Relaxed crystal structures

MgZn2Mo2O9 (P21/m), relaxed in r2SCAN:
{"group": "P2_1/m", "cell": {"a": 7.674, "b": 7.266, "c": 8.279, "beta": 117.34}, "sites": [["Mg", "2a", 0, 0, 0], ["Zn", "2e", 0.1104, 0.25, 0.7689], ["Zn", "2e", 0.3503, 0.25, 0.2032], ["Mo", "2e", 0.5538, 0.25, 0.7021], ["Mo", "2e", 0.8393, 0.25, 0.2805], ["O", "2e", 0.0985, 0.25, 0.9943], ["O", "2e", 0.3481, 0.25, 0.7423], ["O", "2e", 0.4689, 0.25, 0.4656], ["O", "2e", 0.5813, 0.25, 0.1629], ["O", "2e", 0.9138, 0.25, 0.5152], ["O", "4f", 0.0711, 0.5526, 0.7837], ["O", "4f", 0.2994, 0.5529, 0.1979]]}

Tl2Zn2Mo3O12 (P213), relaxed in r2SCAN:
{"group": "P2_13", "cell": {"a": 10.739}, "sites": [["Tl", "4a", 0.8289, 0.8289, 0.8289], ["Tl", "4a", 0.0544, 0.0544, 0.0544], ["Zn", "4a", 0.338, 0.338, 0.338], ["Zn", "4a", 0.6133, 0.6133, 0.6133], ["Mo", "12b", 0.2009, 0.3798, 0.0281], ["O", "12b", 0.2977, 0.2724, 0.9494], ["O", "12b", 0.0449, 0.3254, 0.0161], ["O", "12b", 0.2247, 0.5272, 0.959], ["O", "12b", 0.2425, 0.397, 0.185]]}

Zn3SnMo4O16 (Cm), relaxed in r2SCAN:
{"group": "Cm", "cell": {"a": 10.555, "b": 9.313, "c": 7.133, "beta": 102.73}, "sites": [["Sn", "2a", 0.2637, 0, 0.6665], ["Zn", "2a", 0.6874, 0, 0.3596], ["Zn", "4b", 0.503, 0.1834, 0.0048], ["Mo", "4b", 0.4655, 0.2434, 0.4805], ["Mo", "2a", 0.2301, 0, 0.1197], ["Mo", "2a", 0.7733, 0, 0.9039], ["O", "2a", 0.3745, 0, 1.0264], ["O", "2a", 0.6389, 0, 0.0317], ["O", "2a", 0.2907, 0, 0.3759], ["O", "2a", 0.7085, 0, 0.6554], ["O", "4b", 0.5299, 0.147, 0.3025], ["O", "4b", 0.4494, 0.1547, 0.7], ["O", "4b", 0.6401, 0.3445, 0.0448], ["O", "4b", 0.367, 0.3452, 0.9669], ["O", "4b", 0.588, 0.3653, 0.5575], ["O", "4b", 0.3232, 0.3385, 0.3789]]}

Zn4Mo4O15(O2) (Cm), relaxed in r2SCAN:
{"group": "Cm", "cell": {"a": 10.393, "b": 9.083, "c": 7.185, "beta": 108.25}, "sites": [["Zn", "2a", 0.302, 0, 0.65], ["Zn", "2a", 0.7219, 0, 0.3413], ["Zn", "4b", 0.5128, 0.1778, -0.017], ["Mo", "4b", 0.5127, 0.2375, 0.4815], ["Mo", "2a", 0.2381, 0, 0.075], ["Mo", "2a", 0.7796, 0, 0.8822], ["O", "2a", 0.3837, 0, 0.3313], ["O", "2a", 0.2463, 0, 0.3499], ["O", "2a", 0.371, 0, 0.9519], ["O", "2a", 0.6545, 0, 0.0142], ["O", "2a", 0.7033, 0, 0.6238], ["O", "4b", 0.5729, 0.1617, 0.2858], ["O", "4b", 0.4614, 0.1507, 0.6767], ["O", "4b", 0.6472, 0.3421, -0.0069], ["O", "4b", 0.3777, 0.3425, 0.9499], ["O", "4b", 0.6465, 0.3492, 0.6094], ["O", "4b", 0.3746, 0.349, 0.365]]}

Mg3Zn5Mo8O31(O2) (Pm), relaxed in r2SCAN:
{"group": "Pm", "cell": {"a": 10.343, "b": 9.218, "c": 7.098, "beta": 107.61}, "sites": [["Mg", "1a", 0.292, 0, 0.664], ["Mg", "1a", 0.7017, 0, 0.3584], ["Mg", "1b", 0.2004, 0.5, 0.3588], ["Zn", "1b", 0.7896, 0.5, 0.6404], ["Zn", "2c", 0.498, 0.1809, 0.0022], ["Zn", "2c", -0.0056, 0.3224, 0.0011], ["Mo", "1a", 0.2193, 0, 0.0901], ["Mo", "1a", 0.7658, 0, 0.904], ["Mo", "1b", 0.7274, 0.5, 0.0962], ["Mo", "1b", 0.2654, 0.5, 0.9046], ["Mo", "2c", 0.4976, 0.2442, 0.5], ["Mo", "2c", -0.0031, 0.254, 0.5045], ["O", "1a", 0.3603, 0, 0.3476], ["O", "1a", 0.2209, 0, 0.3647], ["O", "1a", 0.3541, 0, 0.9674], ["O", "1a", 0.6397, 0, 0.0389], ["O", "1a", 0.6934, 0, 0.6448], ["O", "1b", 0.8568, 0.5, 0.9656], ["O", "1b", 0.1393, 0.5, 0.0411], ["O", "1b", 0.7971, 0.5, 0.3558], ["O", "1b", 0.1947, 0.5, 0.6451], ["O", "2c", 0.5522, 0.1592, 0.3057], ["O", "2c", 0.0428, 0.3451, 0.3069], ["O", "2c", 0.4512, 0.1517, 0.6966], ["O", "2c", 0.9505, 0.3503, 0.697], ["O", "2c", 0.6318, 0.3437, 0.0259], ["O", "2c", 0.1294, 0.1576, 0.0124], ["O", "2c", 0.3621, 0.3439, 0.9721], ["O", "2c", 0.863, 0.156, 0.9722], ["O", "2c", 0.6348, 0.3547, 0.6162], ["O", "2c", 0.1358, 0.149, 0.6274], ["O", "2c", 0.3565, 0.3509, 0.3877], ["O", "2c", 0.8581, 0.1447, 0.3935]]}

Mg3Zn5Mo8O31(O2) (Pm), relaxed in HSEsol:
{"group": "Pm", "cell": {"a": 10.277, "b": 9.161, "c": 7.045, "beta": 107.53}, "sites": [["Mg", "1a", 0.292, 0, 0.664], ["Mg", "1a", 0.7019, 0, 0.3583], ["Mg", "1b", 0.2006, 0.5, 0.3587], ["Zn", "1b", 0.7897, 0.5, 0.6398], ["Zn", "2c", 0.498, 0.1808, 0.0017], ["Zn", "2c", -0.0057, 0.3226, 0.0008], ["Mo", "1a", 0.2194, 0, 0.0896], ["Mo", "1a", 0.766, 0, 0.904], ["Mo", "1b", 0.7273, 0.5, 0.0954], ["Mo", "1b", 0.2655, 0.5, 0.9044], ["Mo", "2c", 0.4978, 0.2443, 0.4996], ["Mo", "2c", -0.003, 0.2538, 0.5043], ["O", "1a", 0.3591, 0, 0.346], ["O", "1a", 0.2228, 0, 0.364], ["O", "1a", 0.354, 0, 0.9673], ["O", "1a", 0.6401, 0, 0.0382], ["O", "1a", 0.6941, 0, 0.6458], ["O", "1b", 0.8564, 0.5, 0.9653], ["O", "1b", 0.1397, 0.5, 0.0404], ["O", "1b", 0.7966, 0.5, 0.354], ["O", "1b", 0.195, 0.5, 0.6459], ["O", "2c", 0.5521, 0.1592, 0.3062], ["O", "2c", 0.0425, 0.3452, 0.3074], ["O", "2c", 0.4517, 0.1515, 0.6952], ["O", "2c", 0.9509, 0.3502, 0.6958], ["O", "2c", 0.6318, 0.3447, 0.0258], ["O", "2c", 0.1297, 0.1567, 0.0129], ["O", "2c", 0.362, 0.3448, 0.9712], ["O", "2c", 0.8631, 0.1551, 0.9717], ["O", "2c", 0.6339, 0.3547, 0.6148], ["O", "2c", 0.1351, 0.1489, 0.6259], ["O", "2c", 0.3576, 0.3508, 0.3883], ["O", "2c", 0.8592, 0.1447, 0.3944]]}

Cs8Zn8Mo12O47(O2) (P1), relaxed in r2SCAN:
{"group": "P1", "cell": {"a": 10.883, "b": 10.882, "c": 10.857, "alpha": 89.78, "beta": 90.49, "gamma": 90.01}, "sites": [["Cs", "1a", 0.8206, 0.8206, 0.8206], ["Cs", "1a", 0.6763, 0.1768, 0.3208], ["Cs", "1a", 0.3207, 0.6788, 0.1793], ["Cs", "1a", 0.1832, 0.3176, 0.6715], ["Cs", "1a", 0.0436, 0.0296, 0.0389], ["Cs", "1a", 0.4558, 0.9514, 0.5417], ["Cs", "1a", 0.5547, 0.4578, 0.9596], ["Cs", "1a", 0.9577, 0.5406, 0.4625], ["Zn", "1a", 0.3338, 0.3393, 0.3346], ["Zn", "1a", 0.1632, 0.6637, 0.834], ["Zn", "1a", 0.8371, 0.1593, 0.663], ["Zn", "1a", 0.6627, 0.8354, 0.1633], ["Zn", "1a", 0.6163, 0.6075, 0.6168], ["Zn", "1a", 0.881, 0.3884, 0.1235], ["Zn", "1a", 0.1121, 0.889, 0.3856], ["Zn", "1a", 0.3926, 0.1096, 0.8857], ["Mo", "1a", 0.2075, 0.3779, 0.0162], ["Mo", "1a", 0.0251, 0.196, 0.377], ["Mo", "1a", 0.3761, 0.0289, 0.1972], ["Mo", "1a", 0.3027, 0.6232, 0.5253], ["Mo", "1a", 0.5279, 0.2971, 0.6224], ["Mo", "1a", 0.6207, 0.5279, 0.3066], ["Mo", "1a", 0.701, 0.1204, 0.9756], ["Mo", "1a", 0.9738, 0.6954, 0.1237], ["Mo", "1a", 0.1234, 0.9746, 0.6987], ["Mo", "1a", 0.802, 0.8732, 0.4737], ["Mo", "1a", 0.4742, 0.7986, 0.8775], ["Mo", "1a", 0.8842, 0.4709, 0.804], ["O", "1a", 0.0565, 0.3287, 0.923], ["O", "1a", 0.0452, 0.3068, 0.0568], ["O", "1a", 0.3095, 0.2747, 0.949], ["O", "1a", 0.9393, 0.292, 0.2764], ["O", "1a", 0.2635, 0.9538, 0.2867], ["O", "1a", 0.2183, 0.7434, 0.454], ["O", "1a", 0.4542, 0.2043, 0.7335], ["O", "1a", 0.7295, 0.4538, 0.2119], ["O", "1a", 0.7892, 0.2326, 0.0535], ["O", "1a", 0.0509, 0.7879, 0.2336], ["O", "1a", 0.2389, 0.0485, 0.7873], ["O", "1a", 0.7144, 0.7584, 0.5484], ["O", "1a", 0.5459, 0.7091, 0.7632], ["O", "1a", 0.7674, 0.5541, 0.7251], ["O", "1a", 0.015, 0.0428, 0.3227], ["O", "1a", 0.3266, 0.023, 0.0411], ["O", "1a", 0.4605, 0.6611, 0.5148], ["O", "1a", 0.5258, 0.4508, 0.6761], ["O", "1a", 0.673, 0.5124, 0.461], ["O", "1a", 0.5456, 0.1666, 0.9856], ["O", "1a", 0.9853, 0.5411, 0.1752], ["O", "1a", 0.1647, 0.9891, 0.5416], ["O", "1a", 0.9581, 0.8272, 0.4796], ["O", "1a", 0.4884, 0.9545, 0.8322], ["O", "1a", 0.8417, 0.4755, 0.9619], ["O", "1a", 0.2314, 0.523, 0.9492], ["O", "1a", 0.9555, 0.2117, 0.522], ["O", "1a", 0.5154, 0.9478, 0.2198], ["O", "1a", 0.2689, 0.4864, 0.444], ["O", "1a", 0.4424, 0.2813, 0.4843], ["O", "1a", 0.4794, 0.4518, 0.2813], ["O", "1a", 0.726, 0.9782, 0.0518], ["O", "1a", 0.0494, 0.7186, 0.9815], ["O", "1a", 0.9835, 0.0503, 0.7297], ["O", "1a", 0.7786, 0.0109, 0.556], ["O", "1a", 0.5526, 0.7699, 0.0184], ["O", "1a", 0.0225, 0.5506, 0.771], ["O", "1a", 0.2534, 0.3965, 0.1716], ["O", "1a", 0.1781, 0.248, 0.3893], ["O", "1a", 0.3978, 0.1806, 0.2487], ["O", "1a", 0.2575, 0.6031, 0.6794], ["O", "1a", 0.6778, 0.243, 0.5958], ["O", "1a", 0.6034, 0.682, 0.2599], ["O", "1a", 0.749, 0.1055, 0.8219], ["O", "1a", 0.8198, 0.7426, 0.1066], ["O", "1a", 0.1062, 0.82, 0.7443], ["O", "1a", 0.7501, 0.8964, 0.3212], ["O", "1a", 0.3193, 0.7563, 0.8955], ["O", "1a", 0.8873, 0.3242, 0.7376]]}

Rb8Zn8Mo12O47(O2) (P1), relaxed in r2SCAN:
{"group": "P1", "cell": {"a": 10.708, "b": 10.695, "c": 10.657, "alpha": 90.68, "beta": 91.01, "gamma": 89.13}, "sites": [["Rb", "1a", 0.8206, 0.8206, 0.8206], ["Rb", "1a", 0.6936, 0.1715, 0.3181], ["Rb", "1a", 0.3398, 0.668, 0.1956], ["Rb", "1a", 0.1987, 0.3004, 0.6744], ["Rb", "1a", 0.0372, 0.014, 0.0584], ["Rb", "1a", 0.4544, 0.928, 0.5637], ["Rb", "1a", 0.5744, 0.437, 0.9834], ["Rb", "1a", 0.9621, 0.51, 0.4653], ["Zn", "1a", 0.3421, 0.323, 0.3468], ["Zn", "1a", 0.1659, 0.65, 0.8408], ["Zn", "1a", 0.846, 0.146, 0.6737], ["Zn", "1a", 0.6661, 0.8184, 0.1715], ["Zn", "1a", 0.6282, 0.5901, 0.6322], ["Zn", "1a", 0.8948, 0.3732, 0.1324], ["Zn", "1a", 0.114, 0.867, 0.3871], ["Zn", "1a", 0.3961, 0.104, 0.9001], ["Mo", "1a", 0.2149, 0.368, 0.0194], ["Mo", "1a", 0.0342, 0.1749, 0.391], ["Mo", "1a", 0.3762, 0.0219, 0.2068], ["Mo", "1a", 0.3074, 0.6032, 0.5337], ["Mo", "1a", 0.5442, 0.2787, 0.6372], ["Mo", "1a", 0.6285, 0.5137, 0.3236], ["Mo", "1a", 0.7028, 0.1035, 0.984], ["Mo", "1a", 0.9865, 0.678, 0.1282], ["Mo", "1a", 0.1255, 0.9635, 0.7101], ["Mo", "1a", 0.8066, 0.8537, 0.4739], ["Mo", "1a", 0.4795, 0.7806, 0.8924], ["Mo", "1a", 0.8927, 0.465, 0.8151], ["O", "1a", 0.0618, 0.3252, 0.9189], ["O", "1a", 0.0543, 0.2838, 0.0504], ["O", "1a", 0.3225, 0.2854, 0.9267], ["O", "1a", 0.9522, 0.2783, 0.2891], ["O", "1a", 0.2702, 0.9452, 0.3028], ["O", "1a", 0.2375, 0.7421, 0.4738], ["O", "1a", 0.4708, 0.176, 0.7397], ["O", "1a", 0.7374, 0.4402, 0.2222], ["O", "1a", 0.801, 0.2127, 0.0608], ["O", "1a", 0.0889, 0.775, 0.217], ["O", "1a", 0.2633, 0.0226, 0.7815], ["O", "1a", 0.7107, 0.7504, 0.5546], ["O", "1a", 0.534, 0.71, 0.7525], ["O", "1a", 0.7855, 0.5707, 0.742], ["O", "1a", 0.0065, 0.0224, 0.3289], ["O", "1a", 0.3015, 0.0566, 0.0603], ["O", "1a", 0.4703, 0.6142, 0.5123], ["O", "1a", 0.5701, 0.4242, 0.7144], ["O", "1a", 0.6913, 0.4898, 0.4774], ["O", "1a", 0.5492, 0.1618, 1.009], ["O", "1a", 1.0088, 0.523, 0.1834], ["O", "1a", 0.1393, 0.9825, 0.5461], ["O", "1a", 0.9521, 0.778, 0.4422], ["O", "1a", 0.504, 0.9429, 0.8782], ["O", "1a", 0.8524, 0.4723, 0.9771], ["O", "1a", 0.228, 0.5262, 0.9814], ["O", "1a", 0.9695, 0.2063, 0.5399], ["O", "1a", 0.5006, 0.9146, 0.185], ["O", "1a", 0.2476, 0.4761, 0.4445], ["O", "1a", 0.4358, 0.3004, 0.5131], ["O", "1a", 0.4859, 0.4376, 0.291], ["O", "1a", 0.7346, 0.9569, 0.0554], ["O", "1a", 0.0263, 0.7018, 0.9694], ["O", "1a", 0.9989, 0.0526, 0.7694], ["O", "1a", 0.83, -0.0203, 0.5788], ["O", "1a", 0.5708, 0.72, 0.0189], ["O", "1a", 0.0408, 0.5195, 0.7667], ["O", "1a", 0.2686, 0.3596, 0.176], ["O", "1a", 0.1924, 0.2166, 0.397], ["O", "1a", 0.4315, 0.1566, 0.2866], ["O", "1a", 0.2743, 0.5825, 0.6934], ["O", "1a", 0.6809, 0.204, 0.5795], ["O", "1a", 0.6102, 0.6714, 0.2809], ["O", "1a", 0.7419, 0.0911, 0.8245], ["O", "1a", 0.8321, 0.73, 0.1475], ["O", "1a", 0.1031, 0.8048, 0.7457], ["O", "1a", 0.7258, 0.9078, 0.338], ["O", "1a", 0.32, 0.7505, 0.9158], ["O", "1a", 0.8617, 0.3189, 0.7478]]}

K8Zn8Mo12O47(O2) (P1), relaxed in r2SCAN:
{"group": "P1", "cell": {"a": 10.578, "b": 10.535, "c": 10.504, "alpha": 91.34, "beta": 91.41, "gamma": 88.47}, "sites": [["K", "1a", 0.8206, 0.8206, 0.8206], ["K", "1a", 0.6888, 0.1674, 0.3234], ["K", "1a", 0.3365, 0.6674, 0.2008], ["K", "1a", 0.1913, 0.3023, 0.6821], ["K", "1a", 0.0322, 0.0095, 0.0749], ["K", "1a", 0.4479, 0.9211, 0.5864], ["K", "1a", 0.5777, 0.4265, 0.9941], ["K", "1a", 0.954, 0.5006, 0.4625], ["Zn", "1a", 0.3351, 0.3139, 0.3571], ["Zn", "1a", 0.1563, 0.6431, 0.8486], ["Zn", "1a", 0.8379, 0.1436, 0.6824], ["Zn", "1a", 0.6594, 0.808, 0.1783], ["Zn", "1a", 0.6205, 0.5858, 0.6431], ["Zn", "1a", 0.8885, 0.3607, 0.1418], ["Zn", "1a", 0.1059, 0.8567, 0.3946], ["Zn", "1a", 0.3885, 0.0995, 0.9105], ["Mo", "1a", 0.206, 0.3623, 0.0268], ["Mo", "1a", 0.0281, 0.1646, 0.406], ["Mo", "1a", 0.3695, 0.0141, 0.2159], ["Mo", "1a", 0.2992, 0.595, 0.5429], ["Mo", "1a", 0.5362, 0.2729, 0.6476], ["Mo", "1a", 0.6185, 0.5068, 0.3351], ["Mo", "1a", 0.6955, 0.0896, 0.9921], ["Mo", "1a", 0.9809, 0.6652, 0.1355], ["Mo", "1a", 0.117, 0.959, 0.7194], ["Mo", "1a", 0.7988, 0.849, 0.4805], ["Mo", "1a", 0.4702, 0.7732, 0.9018], ["Mo", "1a", 0.8821, 0.4641, 0.8259], ["O", "1a", 0.0509, 0.3259, 0.921], ["O", "1a", 0.0465, 0.27, 0.0488], ["O", "1a", 0.3149, 0.284, 0.9267], ["O", "1a", 0.945, 0.2711, 0.304], ["O", "1a", 0.2643, 0.9368, 0.3128], ["O", "1a", 0.2349, 0.7429, 0.4916], ["O", "1a", 0.4683, 0.1631, 0.7473], ["O", "1a", 0.7271, 0.4304, 0.2306], ["O", "1a", 0.7986, 0.195, 0.0733], ["O", "1a", 0.0895, 0.764, 0.22], ["O", "1a", 0.2628, 0.0103, 0.7858], ["O", "1a", 0.697, 0.7523, 0.5629], ["O", "1a", 0.5125, 0.71, 0.7509], ["O", "1a", 0.7759, 0.5791, 0.7584], ["O", "1a", -0.0054, 0.0128, 0.3355], ["O", "1a", 0.2885, 0.0585, 0.072], ["O", "1a", 0.4637, 0.5959, 0.5145], ["O", "1a", 0.567, 0.417, 0.7321], ["O", "1a", 0.6913, 0.4849, 0.4886], ["O", "1a", 0.5434, 0.1576, 0.0237], ["O", "1a", 0.0097, 0.5083, 0.1903], ["O", "1a", 0.1224, 0.9838, 0.553], ["O", "1a", 0.942, 0.763, 0.4459], ["O", "1a", 0.5026, 0.9371, 0.896], ["O", "1a", 0.8419, 0.4678, 0.9908], ["O", "1a", 0.2179, 0.5252, 0.9987], ["O", "1a", 0.9665, 0.2066, 0.5574], ["O", "1a", 0.4881, 0.8989, 0.1804], ["O", "1a", 0.2272, 0.4747, 0.4487], ["O", "1a", 0.4173, 0.3049, 0.5315], ["O", "1a", 0.4762, 0.4274, 0.2999], ["O", "1a", 0.7316, 0.9383, 0.0574], ["O", "1a", 0.0059, 0.6929, 0.9715], ["O", "1a", 0.9957, 0.0519, 0.7906], ["O", "1a", 0.8338, 0.9726, 0.5904], ["O", "1a", 0.5663, 0.6979, 0.0196], ["O", "1a", 0.0323, 0.5094, 0.7686], ["O", "1a", 0.2608, 0.3436, 0.184], ["O", "1a", 0.1881, 0.2047, 0.4071], ["O", "1a", 0.4346, 0.1438, 0.3029], ["O", "1a", 0.2698, 0.5696, 0.7049], ["O", "1a", 0.6701, 0.1974, 0.5769], ["O", "1a", 0.597, 0.6659, 0.2897], ["O", "1a", 0.7325, 0.0825, 0.8296], ["O", "1a", 0.8271, 0.7155, 0.171], ["O", "1a", 0.0915, 0.7979, 0.7505], ["O", "1a", 0.7157, 0.9102, 0.3455], ["O", "1a", 0.3088, 0.7491, 0.9303], ["O", "1a", 0.8382, 0.3193, 0.7577]]}
